Relaxed crystal structures

Li2Pt2H5 (Imma), relaxed in r2SCAN:
{"group": "Imma", "cell": {"a": 4.743, "b": 13.965, "c": 4.76}, "sites": [["Li", "8h", 0, 0.1372, 0.4886], ["Pt", "4a", 0, 0, 0], ["Pt", "4e", 0, 0.25, 0.9618], ["H", "4c", 0.25, 0.25, 0.25], ["H", "8g", 0.25, 0.0213, 0.25], ["H", "8h", 0, 0.1263, 0.9423]]}

SrCeH5 (Cc), relaxed in r2SCAN:
{"group": "Cc", "cell": {"a": 8.062, "b": 8.071, "c": 6.784, "beta": 126.19}, "sites": [["Sr", "4a", 0, 0.1238, 0], ["Ce", "4a", 0.037, 0.3827, 0.5592], ["H", "4a", 0.1102, 0.3643, 0.2719], ["H", "4a", 0.1652, 0.1251, 0.7781], ["H", "4a", 0.2403, 0.3994, 0.0136], ["H", "4a", 0.3799, 0.1015, 0.2701], ["H", "4a", 0.3961, 0.347, 0.7816]]}

SrV2H6 (P6/mmm), relaxed in r2SCAN:
{"group": "P6/mmm", "cell": {"a": 4.689, "c": 4.907}, "sites": [["Sr", "1a", 0, 0, 0], ["V", "2d", "1/3", "2/3", 0.5], ["H", "6i", 0.5, 0, 0.258]]}

HfNb2H4 (I41/a), relaxed in r2SCAN:
{"group": "I4_1/a", "origin": 2, "cell": {"a": 5.696, "c": 8.287}, "sites": [["Hf", "4a", 0, 0.25, 0.125], ["Nb", "8d", 0, 0, 0.5], ["H", "16f", 0.1658, 0.0609, 0.9402]]}

Na2NbH6 (P-62m), relaxed in r2SCAN:
{"group": "P-62m", "cell": {"a": 5.601, "c": 3.117}, "sites": [["Na", "2c", "1/3", "2/3", 0], ["Nb", "1b", 0, 0, 0.5], ["H", "3f", 0.2117, 0, 0], ["H", "3g", 0.6683, 0, 0.5]]}

HfNb2H4 (I41/a), relaxed in PBEsol:
{"group": "I4_1/a", "origin": 2, "cell": {"a": 5.649, "c": 8.237}, "sites": [["Hf", "4a", 0, 0.25, 0.125], ["Nb", "8d", 0, 0, 0.5], ["H", "16f", 0.1647, 0.0613, 0.9406]]}

CaSc2H7 (I4/mmm), relaxed in r2SCAN:
{"group": "I4/mmm", "cell": {"a": 3.482, "c": 14.922}, "sites": [["Ca", "2a", 0, 0, 0], ["Sc", "4e", 0, 0, 0.335], ["H", "2b", 0, 0, 0.5], ["H", "4d", 0, 0.5, 0.25], ["H", "8g", 0, 0.5, 0.1015]]}

ZrTi2H4 (Fd-3m), relaxed in r2SCAN:
{"group": "Fd-3m", "origin": 2, "cell": {"a": 8.125}, "sites": [["Zr", "8a", 0.125, 0.125, 0.125], ["Ti", "16d", 0.5, 0.5, 0.5], ["H", "32e", 0.2696, 0.2696, 0.2696]]}

ZrTi2H4 (I41/a), relaxed in r2SCAN:
{"group": "I4_1/a", "origin": 2, "cell": {"a": 5.632, "c": 8.159}, "sites": [["Zr", "4a", 0, 0.25, 0.125], ["Ti", "8d", 0, 0, 0.5], ["H", "16f", 0.1753, 0.0669, 0.9387]]}

BaCa2Ti2H14 (I4/mmm), relaxed in r2SCAN:
{"group": "I4/mmm", "cell": {"a": 5.191, "c": 13.646}, "sites": [["Ba", "2a", 0, 0, 0], ["Ca", "4d", 0, 0.5, 0.25], ["Ti", "4e", 0, 0, 0.4039], ["H", "4e", 0, 0, 0.2703], ["H", "8j", 0.2392, 0.5, 0], ["H", "16m", 0.2345, 0.2345, 0.3585]]}

ZrNbH4 (P4/mmm), relaxed in r2SCAN:
{"group": "P4/mmm", "cell": {"a": 3.324, "c": 4.611}, "sites": [["Zr", "1a", 0, 0, 0], ["Nb", "1d", 0.5, 0.5, 0.5], ["H", "4i", 0, 0.5, 0.266]]}

TiVH4 (R-3m), relaxed in r2SCAN:
{"group": "R-3m", "cell": {"a": 3.046, "c": 15.266}, "sites": [["Ti", "3a", 0, 0, 0], ["V", "3b", 0, 0, 0.5], ["H", "6c", 0, 0, 0.1268], ["H", "6c", 0, 0, 0.3784]]}

TiVH4 (R-3m), relaxed in PBEsol:
{"group": "R-3m", "cell": {"a": 3.015, "c": 14.832}, "sites": [["Ti", "3a", 0, 0, 0], ["V", "3b", 0, 0, 0.5], ["H", "6c", 0, 0, 0.128], ["H", "6c", 0, 0, 0.3789]]}

HfV2H4 (I41/a), relaxed in r2SCAN:
{"group": "I4_1/a", "origin": 2, "cell": {"a": 5.392, "c": 7.796}, "sites": [["Hf", "4a", 0, 0.25, 0.125], ["V", "8d", 0, 0, 0.5], ["H", "16f", 0.1812, 0.067, 0.3136]]}

MgNbH4 (P4/mmm), relaxed in r2SCAN:
{"group": "P4/mmm", "cell": {"a": 3.188, "c": 4.764}, "sites": [["Mg", "1a", 0, 0, 0], ["Nb", "1d", 0.5, 0.5, 0.5], ["H", "4i", 0, 0.5, 0.2603]]}
